Relaxed structures from a DFT study of these cases:
- bis(ethylcyclopentadienyl)ruthenium adsorbed on a full inhibitor layer of thiophene (bound by thiophene → C4H4S*; 2.5 per nm²) on bare Ru(0001)
- the reaction Ru(EtCp)2 → C14H17Ru* + H* (by C-H scission; Ru(EtCp)2 = bis(ethylcyclopentadienyl)ruthenium) at a full inhibitor layer of thiophene (bound by thiophene → C4H4S*; 2.5 per nm²) on bare Ru(0001)
- bis(ethylcyclopentadienyl)ruthenium adsorbed on a full inhibitor layer of thiophene (bound by thiophene → C4H4S*; 2.5 per nm²), less one molecule per cell, on bare Ru(0001)
- the reaction Ru(EtCp)2 → C14H17Ru* + H* (by C-H scission; Ru(EtCp)2 = bis(ethylcyclopentadienyl)ruthenium) at a full inhibitor layer of thiophene (bound by thiophene → C4H4S*; 2.5 per nm²), less one molecule per cell, on bare Ru(0001)

They can include metastable forms and reference structures, such as a clean host or a free molecule. Learned potentials proposed many of the starting structures, and made any amorphous part.

A slab (C30H34Ru101S4), relaxed in r2SCAN+rVV10 with the first 50 atoms held:
169
Lattice="13.485 0 0 -6.7425 11.6784 0 0 0 27.5" pbc="T T F"
Ru 0 1.557 6
Ru 2.697 1.557 6
Ru 5.394 1.557 6
Ru 8.091 1.557 6
Ru 10.788 1.557 6
Ru -1.349 3.893 6
Ru 1.348 3.893 6
Ru 4.045 3.893 6
Ru 6.742 3.893 6
Ru 9.439 3.893 6
Ru -2.697 6.229 6
Ru 0 6.229 6
Ru 2.697 6.229 6
Ru 5.394 6.229 6
Ru 8.091 6.229 6
Ru -4.046 8.564 6
Ru -1.349 8.564 6
Ru 1.348 8.564 6
Ru 4.045 8.564 6
Ru 6.742 8.564 6
Ru -5.394 10.9 6
Ru -2.697 10.9 6
Ru 0 10.9 6
Ru 2.697 10.9 6
Ru 5.394 10.9 6
Ru 1.348 0.779 8.126
Ru 4.045 0.779 8.126
Ru 6.742 0.779 8.126
Ru 9.439 0.779 8.126
Ru 12.136 0.779 8.126
Ru 0 3.114 8.126
Ru 2.697 3.114 8.126
Ru 5.394 3.114 8.126
Ru 8.091 3.114 8.126
Ru 10.788 3.114 8.126
Ru -1.349 5.45 8.126
Ru 1.348 5.45 8.126
Ru 4.045 5.45 8.126
Ru 6.742 5.45 8.126
Ru 9.439 5.45 8.126
Ru -2.697 7.786 8.126
Ru 0 7.786 8.126
Ru 2.697 7.786 8.126
Ru 5.394 7.786 8.126
Ru 8.091 7.786 8.126
Ru -4.046 10.121 8.126
Ru -1.349 10.121 8.126
Ru 1.348 10.121 8.126
Ru 4.045 10.121 8.126
Ru 6.742 10.121 8.126
Ru 5.393 1.541 10.241
Ru 2.698 1.57 10.208
Ru 8.101 1.551 10.246
Ru -1.348 3.907 10.216
Ru 4.033 3.88 10.237
Ru 6.743 3.888 10.242
Ru -0.008 6.218 10.249
Ru 5.396 6.233 10.225
Ru 8.091 6.244 10.208
Ru 1.362 8.569 10.222
Ru 4.048 8.569 10.249
Ru -2.69 10.902 10.232
Ru -0.004 10.9 10.221
Ru 5.376 10.899 10.208
Ru -0.002 1.57 10.27
Ru 10.788 1.555 10.265
Ru 1.356 3.872 10.289
Ru 9.434 3.902 10.258
Ru -2.693 6.227 10.283
Ru 2.695 6.217 10.252
Ru -4.06 8.549 10.253
Ru -1.361 8.564 10.251
Ru 6.742 8.559 10.26
Ru -5.4 10.907 10.259
Ru 2.713 10.9 10.256
Ru 1.357 0.786 12.316
Ru 6.766 0.759 12.275
Ru 12.138 0.795 12.344
Ru 5.479 3.079 12.319
Ru 8.108 3.082 12.27
Ru 10.764 3.138 12.3
Ru 6.725 5.436 12.276
Ru 1.388 5.451 12.347
Ru 4.078 5.478 12.317
Ru 0.013 7.811 12.294
Ru 2.732 7.757 12.271
Ru 5.347 7.758 12.284
Ru -4.051 10.101 12.295
Ru -1.314 10.125 12.271
Ru 1.338 10.104 12.295
Ru 6.729 10.144 12.295
Ru 4.105 0.713 12.353
Ru 0.002 3.083 12.388
Ru 9.43 5.432 12.375
Ru -2.69 7.813 12.37
Ru 9.402 0.831 12.47
Ru 2.749 3.154 12.522
Ru -1.317 5.535 12.483
Ru 8.046 7.868 12.469
Ru 3.99 10.046 12.491
C -1.374 3.958 13.743
C 7.992 6.248 13.695
C 2.748 1.541 13.763
C 5.311 10.907 13.767
H 11.097 3.546 14.124
H 6.975 5.746 14.055
H 1.758 1.055 14.157
H 6.23 10.371 14.195
S 3.876 4.297 14.294
S -0.331 6.747 14.289
S -4.618 9.093 14.299
S 2.478 10.038 14.297
C 5.286 3.24 14.442
C 9.182 0.127 14.512
C 11.727 0.426 14.47
C 3.892 1.081 14.491
C 5.113 1.829 14.536
C 1.084 5.709 14.51
C -3.169 8.074 14.535
C 10.362 0.905 14.59
C -0.277 3.546 14.557
C 9.056 5.862 14.561
C 0.883 4.331 14.758
C -3.317 6.694 14.806
H 5.975 1.283 14.921
H 6.149 3.669 14.94
H 8.298 0.486 15.032
H 1.931 6.179 15.006
H 6.078 7.705 14.991
H -2.351 8.577 15.046
H 3.835 0.172 15.084
H 10.249 1.87 15.076
H 8.979 4.946 15.143
H 12.458 0.847 15.156
H -0.36 2.654 15.169
H 1.688 3.826 15.279
H -2.498 6.228 15.339
C 5.558 7.266 15.834
H 3.838 8.661 16.129
H 7.266 10.512 16.184
H 6.809 5.474 16.359
C 4.377 7.781 16.445
C 5.943 6.091 16.555
H 1.128 1.154 16.851
H 4.441 3.188 17.096
H 5.947 11.229 17.098
C 6.978 10.871 17.176
C 4.039 6.928 17.538
H -4.684 8.556 17.455
C 1.163 0.34 17.583
C 5.004 5.876 17.615
H -4.544 11.675 17.646
H 3.053 3.944 17.874
Ru 6.023 7.798 17.886
C 4.07 3.584 18.044
C 7.019 9.726 18.135
H 3.193 7.05 18.199
C 7.993 8.676 18.162
H 0.887 0.748 18.557
C 4.966 4.716 18.556
H 5.982 4.342 18.715
H 4.024 2.763 18.762
C 6.133 9.51 19.239
C 7.707 7.823 19.272
H 4.604 5.056 19.53
H 5.29 10.135 19.495
H 8.268 6.947 19.561
C 6.555 8.338 19.938
H 6.091 7.922 20.819

A slab (C30H34Ru101S4), relaxed in r2SCAN+rVV10 with the first 50 atoms held:
169
Lattice="13.485 0 0 -6.7425 11.6784 0 0 0 27.5" pbc="T T F"
Ru 0 1.557 6
Ru 2.697 1.557 6
Ru 5.394 1.557 6
Ru 8.091 1.557 6
Ru 10.788 1.557 6
Ru -1.349 3.893 6
Ru 1.348 3.893 6
Ru 4.045 3.893 6
Ru 6.742 3.893 6
Ru 9.439 3.893 6
Ru -2.697 6.229 6
Ru 0 6.229 6
Ru 2.697 6.229 6
Ru 5.394 6.229 6
Ru 8.091 6.229 6
Ru -4.046 8.564 6
Ru -1.349 8.564 6
Ru 1.348 8.564 6
Ru 4.045 8.564 6
Ru 6.742 8.564 6
Ru -5.394 10.9 6
Ru -2.697 10.9 6
Ru 0 10.9 6
Ru 2.697 10.9 6
Ru 5.394 10.9 6
Ru 1.348 0.779 8.126
Ru 4.045 0.779 8.126
Ru 6.742 0.779 8.126
Ru 9.439 0.779 8.126
Ru 12.136 0.779 8.126
Ru 0 3.114 8.126
Ru 2.697 3.114 8.126
Ru 5.394 3.114 8.126
Ru 8.091 3.114 8.126
Ru 10.788 3.114 8.126
Ru -1.349 5.45 8.126
Ru 1.348 5.45 8.126
Ru 4.045 5.45 8.126
Ru 6.742 5.45 8.126
Ru 9.439 5.45 8.126
Ru -2.697 7.786 8.126
Ru 0 7.786 8.126
Ru 2.697 7.786 8.126
Ru 5.394 7.786 8.126
Ru 8.091 7.786 8.126
Ru -4.046 10.121 8.126
Ru -1.349 10.121 8.126
Ru 1.348 10.121 8.126
Ru 4.045 10.121 8.126
Ru 6.742 10.121 8.126
Ru 5.394 1.541 10.241
Ru 2.699 1.57 10.208
Ru 8.1 1.551 10.246
Ru -1.349 3.906 10.217
Ru 4.033 3.88 10.239
Ru 6.742 3.888 10.245
Ru -0.009 6.219 10.247
Ru 2.697 6.218 10.25
Ru 5.397 6.232 10.227
Ru 8.089 6.243 10.209
Ru 1.36 8.57 10.224
Ru -2.689 10.9 10.23
Ru -0.002 10.9 10.223
Ru 5.376 10.9 10.207
Ru -0.001 1.571 10.27
Ru 10.787 1.554 10.265
Ru 1.356 3.872 10.288
Ru 9.432 3.901 10.255
Ru -2.693 6.228 10.282
Ru -4.059 8.548 10.254
Ru -1.361 8.564 10.253
Ru 4.047 8.571 10.251
Ru 6.742 8.559 10.261
Ru -5.399 10.909 10.257
Ru 2.713 10.899 10.257
Ru 4.106 0.712 12.345
Ru 1.36 0.788 12.316
Ru 6.767 0.759 12.276
Ru 12.14 0.798 12.34
Ru 5.479 3.079 12.328
Ru 8.11 3.081 12.271
Ru 10.758 3.136 12.297
Ru 1.385 5.449 12.338
Ru 6.722 5.433 12.282
Ru 4.075 5.476 12.316
Ru 0.013 7.808 12.298
Ru 2.728 7.756 12.269
Ru 5.349 7.759 12.287
Ru -4.052 10.103 12.293
Ru -1.314 10.124 12.272
Ru 1.342 10.101 12.301
Ru 6.731 10.147 12.291
Ru -0.001 3.084 12.391
Ru 9.427 5.435 12.369
Ru -2.691 7.814 12.374
Ru 9.402 0.829 12.481
Ru 2.751 3.154 12.523
Ru -1.321 5.533 12.481
Ru 8.047 7.871 12.464
Ru 3.993 10.052 12.485
C -1.396 3.955 13.739
C 7.987 6.254 13.692
C 2.762 1.54 13.763
C 5.314 10.918 13.76
H 11.068 3.547 14.116
H 6.964 5.783 14.071
H 1.778 1.05 14.162
H 6.241 10.395 14.19
S 3.865 4.306 14.302
S -0.324 6.73 14.291
S -4.633 9.102 14.296
S 2.497 10.014 14.302
C 9.182 0.104 14.519
C 11.722 0.433 14.466
C 3.916 1.089 14.48
C 5.131 1.853 14.529
C 5.284 3.266 14.452
C 1.079 5.67 14.491
C 9.063 5.863 14.543
C -3.179 8.089 14.533
C 10.352 0.899 14.592
C -0.309 3.528 14.557
C 0.864 4.292 14.74
C -3.314 6.704 14.787
H 5.297 8.399 14.764
H 5.999 1.315 14.91
H 6.143 3.705 14.949
H 8.294 0.45 15.041
H 1.932 6.118 14.991
H 3.87 0.183 15.079
H 10.229 1.86 15.085
H 8.987 4.952 15.132
H -2.365 8.593 15.051
H 12.448 0.851 15.159
H -0.403 2.638 15.169
H 1.665 3.779 15.258
H -2.491 6.241 15.318
C 5.225 7.756 15.635
H 3.019 7.656 15.975
H 7.361 7.313 16.134
C 4.012 7.358 16.275
H -6.243 10.931 16.284
C 6.313 7.189 16.365
H 7.405 4.241 16.939
H 4.519 11.266 16.917
H -3.937 10.616 17.066
C 4.356 6.538 17.392
H -4.861 9.16 17.45
C -6.054 10.961 17.362
C 5.783 6.435 17.461
H 0.804 0.344 17.625
H 5.88 3.688 17.632
Ru 5.198 8.535 17.664
C -4.758 10.225 17.67
C 4.865 10.684 17.759
C 6.822 4.191 17.862
H 3.662 6.075 18.078
C 6.235 10.415 18.081
C 6.569 5.597 18.415
H 7.373 3.577 18.577
H 7.524 6.086 18.626
C 4.033 10.044 18.725
H 2.955 10.064 18.748
H -4.479 10.332 18.72
C 6.235 9.602 19.262
H 6.033 5.529 19.365
C 4.882 9.372 19.655
H 7.111 9.23 19.772
H 4.56 8.801 20.512

A slab (C30H34Ru101S4), relaxed in r2SCAN+rVV10 with the first 50 atoms held:
169
Lattice="13.485 0 0 -6.7425 11.6784 0 0 0 27.5" pbc="T T F"
Ru 0 1.557 6
Ru 2.697 1.557 6
Ru 5.394 1.557 6
Ru 8.091 1.557 6
Ru 10.788 1.557 6
Ru -1.349 3.893 6
Ru 1.348 3.893 6
Ru 4.045 3.893 6
Ru 6.742 3.893 6
Ru 9.439 3.893 6
Ru -2.697 6.229 6
Ru 0 6.229 6
Ru 2.697 6.229 6
Ru 5.394 6.229 6
Ru 8.091 6.229 6
Ru -4.046 8.564 6
Ru -1.349 8.564 6
Ru 1.348 8.564 6
Ru 4.045 8.564 6
Ru 6.742 8.564 6
Ru -5.394 10.9 6
Ru -2.697 10.9 6
Ru 0 10.9 6
Ru 2.697 10.9 6
Ru 5.394 10.9 6
Ru 1.348 0.779 8.126
Ru 4.045 0.779 8.126
Ru 6.742 0.779 8.126
Ru 9.439 0.779 8.126
Ru 12.136 0.779 8.126
Ru 0 3.114 8.126
Ru 2.697 3.114 8.126
Ru 5.394 3.114 8.126
Ru 8.091 3.114 8.126
Ru 10.788 3.114 8.126
Ru -1.349 5.45 8.126
Ru 1.348 5.45 8.126
Ru 4.045 5.45 8.126
Ru 6.742 5.45 8.126
Ru 9.439 5.45 8.126
Ru -2.697 7.786 8.126
Ru 0 7.786 8.126
Ru 2.697 7.786 8.126
Ru 5.394 7.786 8.126
Ru 8.091 7.786 8.126
Ru -4.046 10.121 8.126
Ru -1.349 10.121 8.126
Ru 1.348 10.121 8.126
Ru 4.045 10.121 8.126
Ru 6.742 10.121 8.126
Ru 5.391 1.542 10.239
Ru 2.696 1.567 10.207
Ru 8.096 1.551 10.239
Ru 10.791 1.557 10.249
Ru -1.346 3.908 10.215
Ru 4.033 3.879 10.244
Ru 6.741 3.885 10.235
Ru 9.435 3.893 10.239
Ru -0.005 6.221 10.238
Ru 2.705 6.22 10.239
Ru 8.089 6.245 10.197
Ru 5.401 6.25 10.246
Ru 1.361 8.57 10.222
Ru -2.693 10.897 10.23
Ru -0.011 10.901 10.214
Ru 5.374 10.891 10.211
Ru 0.003 1.571 10.265
Ru 1.354 3.866 10.281
Ru -2.68 6.234 10.27
Ru -4.058 8.545 10.264
Ru -1.359 8.561 10.255
Ru 4.054 8.565 10.266
Ru 6.728 8.553 10.283
Ru -5.402 10.906 10.259
Ru 2.709 10.903 10.251
Ru 4.103 0.71 12.344
Ru 1.348 0.777 12.316
Ru 6.765 0.764 12.269
Ru 12.145 0.798 12.328
Ru 5.482 3.076 12.319
Ru 8.102 3.09 12.259
Ru 10.763 3.135 12.281
Ru 1.392 5.446 12.319
Ru 4.07 5.444 12.303
Ru 6.747 5.431 12.262
Ru 9.467 5.42 12.324
Ru 2.677 7.731 12.275
Ru 0.033 7.807 12.297
Ru -4.059 10.1 12.293
Ru -1.321 10.121 12.27
Ru 1.313 10.126 12.297
Ru 6.714 10.145 12.296
Ru 9.405 0.854 12.445
Ru -0.003 3.083 12.391
Ru -2.683 7.816 12.392
Ru 2.75 3.144 12.519
Ru -1.308 5.538 12.476
Ru 5.405 7.721 12.542
Ru 8.07 7.86 12.458
Ru 3.948 10.125 12.511
H 4.062 8.531 13.272
C 8.088 6.205 13.635
C -1.399 3.969 13.737
C 2.749 1.526 13.758
C 5.276 10.962 13.78
H 7.106 5.64 14.012
H 11.058 3.598 14.106
H 1.758 1.046 14.157
H 6.117 10.358 14.245
S 3.869 4.263 14.294
S -0.282 6.714 14.29
S -4.661 9.117 14.305
S 2.406 10.202 14.319
C 11.706 0.507 14.441
C 5.286 3.22 14.448
C 9.145 0.275 14.517
C 3.895 1.062 14.48
C 5.119 1.808 14.528
C 1.106 5.628 14.466
C 9.173 5.855 14.491
C 10.349 1.02 14.552
C -0.324 3.521 14.559
C -3.182 8.146 14.55
C 0.866 4.254 14.728
C 5.262 7.476 14.699
C -3.252 6.756 14.764
H 5.979 1.258 14.91
H 8.275 0.682 15.025
H 10.264 1.998 15.017
H 6.14 3.658 14.957
H 1.963 6.059 14.969
H 3.053 7.78 14.998
H 3.837 0.154 15.076
H 12.43 0.922 15.135
H 9.12 4.953 15.096
H -2.379 8.673 15.063
H -0.438 2.64 15.18
H 1.658 3.73 15.249
H -2.415 6.326 15.299
C 3.994 7.408 15.389
H 7.262 6.934 15.584
C 6.191 6.938 15.666
H 6.83 10.989 16.207
C 4.104 6.714 16.639
H 4.154 11.279 16.614
Ru 5.264 8.548 16.749
C 5.492 6.415 16.802
C 6.234 10.511 16.969
H 2.497 5.411 17.086
H 1.977 9.398 17.144
C 4.827 10.665 17.189
C 2.98 6.291 17.531
H 2.215 7.075 17.546
H 1.997 11.097 17.595
H 5.944 5.921 17.651
C 6.737 9.612 17.953
C 1.946 10.082 17.994
H 7.762 9.289 18.051
C 4.451 9.871 18.314
H 0.985 9.971 18.497
C 5.638 9.214 18.776
H 4.075 5.077 18.957
C 3.41 5.942 18.951
C 3.098 9.805 18.952
H 3.944 6.774 19.413
H 2.969 8.822 19.413
H 2.547 5.699 19.571
H 5.692 8.535 19.615
H 3.067 10.529 19.777

A slab (C30H34Ru101S4), relaxed in r2SCAN+rVV10 with the first 50 atoms held:
169
Lattice="13.485 0 0 -6.7425 11.6784 0 0 0 27.5" pbc="T T F"
Ru 0 1.557 6
Ru 2.697 1.557 6
Ru 5.394 1.557 6
Ru 8.091 1.557 6
Ru 10.788 1.557 6
Ru -1.349 3.893 6
Ru 1.348 3.893 6
Ru 4.045 3.893 6
Ru 6.742 3.893 6
Ru 9.439 3.893 6
Ru -2.697 6.229 6
Ru 0 6.229 6
Ru 2.697 6.229 6
Ru 5.394 6.229 6
Ru 8.091 6.229 6
Ru -4.046 8.564 6
Ru -1.349 8.564 6
Ru 1.348 8.564 6
Ru 4.045 8.564 6
Ru 6.742 8.564 6
Ru -5.394 10.9 6
Ru -2.697 10.9 6
Ru 0 10.9 6
Ru 2.697 10.9 6
Ru 5.394 10.9 6
Ru 1.348 0.779 8.126
Ru 4.045 0.779 8.126
Ru 6.742 0.779 8.126
Ru 9.439 0.779 8.126
Ru 12.136 0.779 8.126
Ru 0 3.114 8.126
Ru 2.697 3.114 8.126
Ru 5.394 3.114 8.126
Ru 8.091 3.114 8.126
Ru 10.788 3.114 8.126
Ru -1.349 5.45 8.126
Ru 1.348 5.45 8.126
Ru 4.045 5.45 8.126
Ru 6.742 5.45 8.126
Ru 9.439 5.45 8.126
Ru -2.697 7.786 8.126
Ru 0 7.786 8.126
Ru 2.697 7.786 8.126
Ru 5.394 7.786 8.126
Ru 8.091 7.786 8.126
Ru -4.046 10.121 8.126
Ru -1.349 10.121 8.126
Ru 1.348 10.121 8.126
Ru 4.045 10.121 8.126
Ru 6.742 10.121 8.126
Ru 5.393 1.541 10.241
Ru 2.696 1.564 10.207
Ru 8.096 1.552 10.241
Ru -1.345 3.906 10.215
Ru 4.034 3.871 10.229
Ru 6.742 3.888 10.234
Ru 9.436 3.893 10.241
Ru -0.006 6.22 10.241
Ru 2.699 6.225 10.248
Ru 8.085 6.245 10.203
Ru 5.4 6.251 10.25
Ru 1.354 8.571 10.208
Ru -2.69 10.899 10.23
Ru -0.008 10.902 10.214
Ru 5.377 10.89 10.207
Ru 0.006 1.573 10.264
Ru 10.788 1.557 10.252
Ru 1.357 3.869 10.283
Ru -2.68 6.232 10.271
Ru -4.058 8.545 10.263
Ru 6.724 8.549 10.284
Ru -1.36 8.562 10.254
Ru 4.053 8.561 10.266
Ru -5.402 10.905 10.262
Ru 2.716 10.904 10.255
Ru 1.349 0.776 12.317
Ru 6.77 0.758 12.27
Ru 12.142 0.803 12.321
Ru 5.481 3.08 12.309
Ru 8.105 3.093 12.262
Ru 10.763 3.134 12.285
Ru 1.381 5.444 12.33
Ru 4.068 5.409 12.309
Ru 6.746 5.429 12.271
Ru 9.461 5.423 12.329
Ru 0.033 7.803 12.294
Ru 2.679 7.777 12.27
Ru -4.049 10.103 12.289
Ru -1.316 10.121 12.268
Ru 1.334 10.113 12.284
Ru 6.705 10.142 12.299
Ru 4.105 0.709 12.352
Ru 0.002 3.082 12.391
Ru -2.682 7.813 12.389
Ru 9.399 0.843 12.457
Ru 2.751 3.141 12.522
Ru -1.31 5.535 12.48
Ru 8.07 7.864 12.458
Ru 3.976 10.087 12.482
Ru 5.39 7.801 12.585
H 3.981 6.935 13.244
C 8.071 6.212 13.642
C -1.391 3.959 13.738
C 2.735 1.521 13.76
C 5.275 10.958 13.768
H 7.074 5.679 14.03
H 11.072 3.567 14.11
H 1.739 1.041 14.154
H 6.126 10.373 14.242
S 3.871 4.244 14.311
S -0.284 6.72 14.288
S -4.641 9.125 14.298
S 2.462 10.093 14.289
C 11.684 0.498 14.427
C 5.283 3.191 14.438
C 9.143 0.174 14.503
C 3.874 1.047 14.488
C 10.314 0.971 14.548
C 5.104 1.778 14.524
C 1.104 5.64 14.49
C 9.157 5.854 14.492
C -3.175 8.136 14.546
C -0.311 3.522 14.561
C 0.867 4.27 14.755
C -3.26 6.746 14.762
C 5.338 7.689 14.764
H 5.961 1.223 14.906
H 8.257 0.529 15.02
H 10.196 1.937 15.032
H 6.139 3.618 14.952
H 1.964 6.08 14.983
H 3.807 0.137 15.079
H 12.398 0.925 15.123
H 9.1 4.951 15.096
H 3.13 7.821 15.137
H -2.367 8.653 15.059
H -0.418 2.635 15.175
H 1.659 3.749 15.278
H -2.425 6.308 15.295
H 7.395 7.221 15.547
C 4.104 7.518 15.495
C 6.331 7.176 15.68
H 6.838 11.205 16.274
C 4.302 6.814 16.723
H 4.154 11.407 16.679
C 5.709 6.595 16.831
Ru 5.358 8.717 16.818
C 6.257 10.712 17.039
H 2.778 5.424 17.185
H 2.062 9.434 17.181
C 4.846 10.816 17.254
C 3.226 6.32 17.636
H 1.999 11.132 17.643
H 6.221 6.115 17.653
H 2.424 7.065 17.68
C 6.79 9.837 18.028
C 1.99 10.111 18.034
H 7.826 9.555 18.134
C 4.496 10.009 18.379
H 1.028 9.955 18.525
C 5.705 9.401 18.849
H 4.425 5.155 19.019
C 3.706 5.976 19.04
C 3.142 9.882 19.004
H 4.195 6.833 19.506
H 3.054 8.89 19.457
H 2.873 5.669 19.674
H 5.782 8.73 19.692
H 3.068 10.597 19.833

A slab (C26H30Ru101S3), relaxed in r2SCAN+rVV10 with the first 50 atoms held:
160
Lattice="13.485 0 0 -6.7425 11.6784 0 0 0 27.5" pbc="T T F"
Ru 0 1.557 6
Ru 2.697 1.557 6
Ru 5.394 1.557 6
Ru 8.091 1.557 6
Ru 10.788 1.557 6
Ru -1.349 3.893 6
Ru 1.348 3.893 6
Ru 4.045 3.893 6
Ru 6.742 3.893 6
Ru 9.439 3.893 6
Ru -2.697 6.229 6
Ru 0 6.229 6
Ru 2.697 6.229 6
Ru 5.394 6.229 6
Ru 8.091 6.229 6
Ru -4.046 8.564 6
Ru -1.349 8.564 6
Ru 1.348 8.564 6
Ru 4.045 8.564 6
Ru 6.742 8.564 6
Ru -5.394 10.9 6
Ru -2.697 10.9 6
Ru 0 10.9 6
Ru 2.697 10.9 6
Ru 5.394 10.9 6
Ru 1.348 0.779 8.126
Ru 4.045 0.779 8.126
Ru 6.742 0.779 8.126
Ru 9.439 0.779 8.126
Ru 12.136 0.779 8.126
Ru 0 3.114 8.126
Ru 2.697 3.114 8.126
Ru 5.394 3.114 8.126
Ru 8.091 3.114 8.126
Ru 10.788 3.114 8.126
Ru -1.349 5.45 8.126
Ru 1.348 5.45 8.126
Ru 4.045 5.45 8.126
Ru 6.742 5.45 8.126
Ru 9.439 5.45 8.126
Ru -2.697 7.786 8.126
Ru 0 7.786 8.126
Ru 2.697 7.786 8.126
Ru 5.394 7.786 8.126
Ru 8.091 7.786 8.126
Ru -4.046 10.121 8.126
Ru -1.349 10.121 8.126
Ru 1.348 10.121 8.126
Ru 4.045 10.121 8.126
Ru 6.742 10.121 8.126
Ru 0.001 1.567 10.242
Ru 2.703 1.576 10.203
Ru 10.797 1.555 10.246
Ru -1.348 3.897 10.249
Ru 9.442 3.885 10.244
Ru -2.693 6.229 10.24
Ru 2.701 6.226 10.244
Ru 5.403 6.231 10.246
Ru 8.091 6.242 10.21
Ru 4.048 8.574 10.25
Ru -2.687 10.9 10.23
Ru -0.002 10.902 10.235
Ru 5.381 10.892 10.208
Ru 8.096 1.548 10.252
Ru 5.394 1.561 10.253
Ru 1.355 3.886 10.258
Ru 4.036 3.88 10.255
Ru 6.735 3.901 10.276
Ru -0.003 6.233 10.253
Ru -4.05 8.543 10.256
Ru -1.351 8.563 10.253
Ru 1.354 8.563 10.255
Ru 6.748 8.554 10.267
Ru -5.398 10.901 10.259
Ru 2.713 10.892 10.255
Ru 4.101 0.727 12.333
Ru 1.359 0.786 12.306
Ru 6.753 0.772 12.282
Ru 12.159 0.84 12.329
Ru -0.03 3.145 12.29
Ru 8.103 3.087 12.278
Ru 10.802 3.14 12.289
Ru -1.308 5.426 12.29
Ru 9.487 5.409 12.329
Ru 1.318 5.469 12.29
Ru 4.038 5.478 12.327
Ru 6.753 5.464 12.325
Ru 0.011 7.777 12.291
Ru 2.71 7.757 12.288
Ru 5.356 7.76 12.296
Ru -4.046 10.098 12.29
Ru -1.308 10.124 12.279
Ru 1.331 10.098 12.332
Ru 6.737 10.139 12.3
Ru 9.416 0.848 12.427
Ru 5.475 3.098 12.426
Ru -2.619 7.784 12.421
Ru 2.669 3.177 12.498
Ru 8.078 7.859 12.504
Ru 4.012 10.063 12.507
C 2.735 1.557 13.735
C 8.183 6.249 13.757
C 5.348 10.956 13.766
H 1.776 1.023 14.144
H 7.243 5.735 14.191
H 6.269 10.418 14.191
S 3.494 4.404 14.31
S -4.579 9.112 14.324
S 2.526 10.174 14.313
C 9.258 0.271 14.492
C 11.805 0.497 14.455
C 10.46 1.03 14.539
C 3.912 1.183 14.457
C 5.019 3.493 14.498
C 9.385 5.906 14.457
C -2.975 6.817 14.546
C -3.039 8.234 14.487
C 5.045 2.075 14.561
H 1.116 6.567 14.892
H 8.386 0.657 15.013
H 5.938 1.638 15.004
H 10.383 2.024 14.978
H 5.798 4.036 15.025
H -2.069 6.409 14.992
H -2.258 8.791 14.994
H 3.907 0.303 15.096
H 12.554 0.942 15.105
H 9.405 5.043 15.12
H -1.02 3.938 15.241
H 3.813 7.805 15.296
H 6.268 7.945 15.273
H 0.186 9.043 15.413
C 0.515 6.851 15.749
H 4.472 6.37 16.042
C 0.026 8.168 16.029
C 4.36 7.449 16.177
C 5.73 8.121 16.21
C -0.892 3.733 16.311
H 1.211 4.232 16.314
H 5.629 9.203 16.335
H -0.758 2.656 16.435
H -1.813 4.02 16.826
C 0.104 5.976 16.809
C 0.309 4.498 16.874
H 6.344 7.746 17.032
C -0.693 8.113 17.265
H 3.098 9.888 17.288
C 3.557 7.701 17.413
Ru 1.387 7.551 17.599
C -0.646 6.766 17.741
H -1.182 8.943 17.753
C 3.026 8.962 17.84
H 0.478 4.201 17.914
H 3.488 5.693 18.396
C 3.23 6.742 18.427
H -1.092 6.4 18.655
C 2.378 8.781 19.101
C 2.503 7.404 19.465
H 1.881 9.546 19.677
H 2.118 6.947 20.364
